Relaxed structures: Fm-3m ThN(100) on Pnma ZrGe(010)

6 cells of ThN(100) on 2 of ZrGe(010), with [011] along [100]; the film is strained by −1.4% and −3.0% in the plane and +1.8% along its normal. The learned potential PET-MAD placed the film on the substrate, for up to three pairs of terminations. DFT then relaxed up to 6 Å on each side of the interface, with the rest of the substrate held and the rest of the film rigid, and the same atoms of each slab alone.

The interface (24 Ge, 30 N, 30 Th and 24 Zr atoms), relaxed in r2SCAN+rVV10:
108
Lattice="0 7.0806 0 -10.7985 0 0 0 0 35.84" pbc="T T F"
Ge -10.231 3.267 6.556
Ge -4.832 3.267 6.556
Ge -8.663 6.808 6.551
Ge -3.264 6.808 6.551
Zr -7.518 2.315 6.837
Zr -2.119 2.315 6.837
Zr -5.982 5.848 6.835
Zr -0.583 5.848 6.835
Ge -7.294 0.321 8.638
Ge -1.894 0.321 8.638
Zr -10.1 1.257 8.586
Zr -4.701 1.257 8.586
Ge -6.204 3.861 8.642
Ge -0.804 3.861 8.642
Zr -8.797 4.797 8.589
Zr -3.398 4.797 8.589
Zr -7.396 2.284 10.565
Zr -1.997 2.284 10.565
Ge -9.976 3.203 10.553
Ge -4.576 3.203 10.553
Zr -6.1 5.828 10.566
Zr -0.701 5.828 10.566
Ge -8.918 6.746 10.554
Ge -3.518 6.746 10.554
Ge -7.288 0.337 12.53
Ge -1.898 0.331 12.524
Zr -10.113 1.242 12.493
Zr -4.702 1.247 12.517
Ge -6.201 3.871 12.523
Ge -0.811 3.877 12.529
Zr -8.785 4.783 12.493
Zr -3.397 4.787 12.516
Ge -9.967 3.161 14.431
Ge -8.933 6.703 14.431
Zr -7.392 2.33 14.484
Zr -2.031 2.281 14.477
Ge -4.603 3.213 14.496
Zr -6.07 5.821 14.478
Zr -0.708 5.869 14.484
Ge -3.498 6.751 14.496
Ge -7.465 0.291 16.308
Ge -0.636 3.83 16.308
Zr -10.06 1.189 16.417
Zr -4.924 1.211 16.362
Zr -8.841 4.731 16.412
Zr -3.177 4.75 16.367
Ge -2.108 0.427 16.576
Ge -5.994 3.968 16.577
Th -7.635 2.669 18.837
Th -0.479 6.208 18.838
N -5.732 1.002 18.948
N -2.384 4.541 18.942
N -9.564 0.983 18.998
Th -0.534 2.713 18.993
Th -4.072 2.792 19.044
N -9.348 4.523 19.003
Th -7.584 6.255 18.995
Th -4.044 6.332 19.042
N -2.231 0.976 19.392
N -5.886 4.519 19.392
N -7.699 2.714 21.494
N -4.057 2.712 21.549
N -0.43 2.704 21.541
N -7.687 6.244 21.541
N -4.06 6.253 21.546
N -0.418 6.254 21.495
Th -9.463 0.943 21.601
Th -5.873 0.958 21.637
Th -9.452 4.483 21.602
Th -2.244 4.498 21.636
Th -2.244 0.94 21.714
Th -5.873 4.481 21.714
N -9.457 0.95 24.221
N -5.858 0.95 24.221
N -2.258 0.95 24.221
Th -7.658 2.72 24.221
Th -4.058 2.72 24.221
Th -0.459 2.72 24.221
N -9.457 4.49 24.221
N -5.858 4.49 24.221
N -2.258 4.49 24.221
Th -7.658 6.26 24.221
Th -4.058 6.26 24.221
Th -0.459 6.26 24.221
Th -9.456 0.947 26.764
Th -5.856 0.947 26.764
Th -2.257 0.947 26.764
Th -9.456 4.487 26.764
Th -5.856 4.487 26.764
Th -2.257 4.487 26.764
N -7.654 2.721 26.907
N -4.054 2.721 26.907
N -0.455 2.721 26.907
N -7.654 6.261 26.907
N -4.054 6.261 26.907
N -0.455 6.261 26.907
N -9.452 0.952 29.241
N -5.853 0.952 29.241
N -2.253 0.952 29.241
N -9.452 4.493 29.241
N -5.853 4.493 29.241
N -2.253 4.493 29.241
Th -7.655 2.717 29.331
Th -4.056 2.717 29.331
Th -0.456 2.717 29.331
Th -7.655 6.258 29.331
Th -4.056 6.258 29.331
Th -0.456 6.258 29.331

The strained slab of Fm-3m ThN(100) alone (30 N and 30 Th atoms), relaxed in r2SCAN+rVV10:
60
Lattice="0 7.0806 0 -10.7985 0 0 0 0 24" pbc="T T F"
Th -7.668 6.319 6.85
N -9.469 1.008 6.903
N -5.87 1.008 6.901
N -2.269 1.008 6.9
Th -7.668 2.779 6.85
Th -4.069 2.779 6.852
Th -0.47 2.779 6.851
N -9.469 4.549 6.903
N -5.87 4.549 6.901
N -2.269 4.549 6.9
Th -4.069 6.319 6.852
Th -0.47 6.319 6.85
N -7.669 2.779 9.244
N -4.07 2.779 9.248
N -0.469 2.779 9.246
N -7.669 6.319 9.244
N -4.07 6.319 9.248
N -0.469 6.319 9.245
Th -9.468 1.009 9.487
Th -5.868 1.009 9.486
Th -2.269 1.009 9.486
Th -9.468 4.55 9.487
Th -5.868 4.55 9.486
Th -2.269 4.549 9.486
N -9.469 1.009 12
N -5.869 1.009 12
N -2.269 1.009 12
Th -7.669 2.779 12
Th -4.069 2.779 12
Th -0.47 2.779 12
N -9.469 4.549 12
N -5.869 4.549 12
N -2.269 4.549 12
Th -7.669 6.319 12
Th -4.069 6.319 12
Th -0.47 6.319 12
Th -9.467 1.006 14.543
Th -5.867 1.006 14.543
Th -2.268 1.006 14.543
Th -9.467 4.546 14.543
Th -5.867 4.546 14.543
Th -2.268 4.546 14.543
N -7.665 2.78 14.686
N -4.066 2.78 14.686
N -0.466 2.78 14.686
N -7.665 6.32 14.686
N -4.066 6.32 14.686
N -0.466 6.32 14.686
N -9.463 1.012 17.02
N -5.864 1.012 17.02
N -2.264 1.012 17.02
N -9.463 4.552 17.02
N -5.864 4.552 17.02
N -2.264 4.552 17.02
Th -7.666 2.776 17.11
Th -4.067 2.776 17.11
Th -0.467 2.776 17.11
Th -7.666 6.317 17.11
Th -4.067 6.317 17.11
Th -0.467 6.317 17.11

The interface (24 Ge, 30 N, 30 Th and 24 Zr atoms), relaxed in r2SCAN+rVV10:
108
Lattice="0 7.0806 0 -10.7985 0 0 0 0 38.4" pbc="T T F"
Ge -8.774 6.608 7.205
Ge -3.375 6.608 7.205
Zr -6.034 5.914 7.533
Zr -0.635 5.914 7.533
Ge -7.362 0.561 9.032
Ge -1.963 0.561 9.032
Ge -6.121 3.722 9.015
Ge -0.722 3.722 9.015
Zr -10.103 1.208 9.27
Zr -4.704 1.208 9.27
Zr -8.734 4.778 9.306
Zr -3.335 4.778 9.306
Zr -7.407 2.303 11.13
Zr -2.008 2.303 11.13
Ge -10.003 3.218 11.133
Ge -4.604 3.218 11.133
Zr -6.103 5.814 11.082
Zr -0.704 5.814 11.082
Ge -8.888 6.744 11.151
Ge -3.489 6.744 11.151
Ge -7.278 0.342 13.071
Ge -1.878 0.342 13.071
Zr -10.092 1.25 13.071
Zr -4.693 1.25 13.071
Ge -6.22 3.882 13.071
Ge -0.821 3.882 13.071
Zr -8.805 4.79 13.071
Zr -3.406 4.79 13.071
Zr -2.043 2.287 14.889
Ge -4.608 3.293 15.011
Zr -6.073 5.879 15.025
Ge -8.856 6.722 15.002
Ge -3.471 6.809 14.963
Zr -7.385 2.289 15.062
Zr -0.726 5.745 15.096
Ge -10.091 3.169 15.223
Zr -4.627 1.332 16.84
Zr -3.349 5.007 16.901
Zr -8.758 4.775 16.955
Zr -9.973 0.97 17.062
Ge -6.029 4.17 17.127
Ge -7.178 0.237 17.248
Ge -1.992 0.502 17.17
Zr -1.263 3.156 17.568
Ge -0.497 5.745 18.063
Zr -7.063 2.468 18.825
Ge -9.718 2.912 18.848
Ge -3.911 3.03 18.823
Th -1.487 0.85 20.838
Th -1.531 4.369 20.979
Th -8.747 0.841 21.13
Th -5.069 0.894 21.078
N -6.912 2.636 21.129
Th -5.176 4.487 21.138
Th -8.721 4.447 21.189
N -3.281 6.229 21.34
N -10.534 6.185 21.426
N -6.924 6.22 21.377
N -10.667 2.532 21.515
N -3.201 2.529 21.454
N -1.537 4.415 23.507
N -1.534 0.845 23.631
N -8.737 0.862 23.599
N -5.1 0.872 23.559
N -5.103 4.414 23.609
N -8.736 4.419 23.651
Th -10.548 2.629 23.823
Th -6.918 2.644 23.757
Th -3.303 2.634 23.802
Th -10.555 6.181 23.828
Th -6.912 6.194 23.834
Th -3.303 6.187 23.799
Th -8.72 0.865 26.372
Th -5.12 0.865 26.372
Th -1.521 0.865 26.372
N -10.519 2.635 26.372
N -6.92 2.635 26.372
N -3.32 2.635 26.372
Th -8.72 4.405 26.372
Th -5.12 4.405 26.372
Th -1.521 4.405 26.372
N -10.519 6.176 26.372
N -6.92 6.176 26.372
N -3.32 6.176 26.372
Th -10.518 2.633 28.915
Th -6.918 2.633 28.915
Th -3.319 2.633 28.915
Th -10.518 6.173 28.915
Th -6.918 6.173 28.915
Th -3.319 6.173 28.915
N -8.716 0.866 29.058
N -5.117 0.866 29.058
N -1.517 0.866 29.058
N -8.716 4.407 29.058
N -5.117 4.407 29.058
N -1.517 4.407 29.058
N -10.514 2.638 31.392
N -6.915 2.638 31.392
N -3.315 2.638 31.392
N -10.514 6.178 31.392
N -6.915 6.178 31.392
N -3.315 6.178 31.392
Th -8.717 0.863 31.482
Th -5.118 0.863 31.482
Th -1.518 0.863 31.482
Th -8.717 4.403 31.482
Th -5.118 4.403 31.482
Th -1.518 4.403 31.482
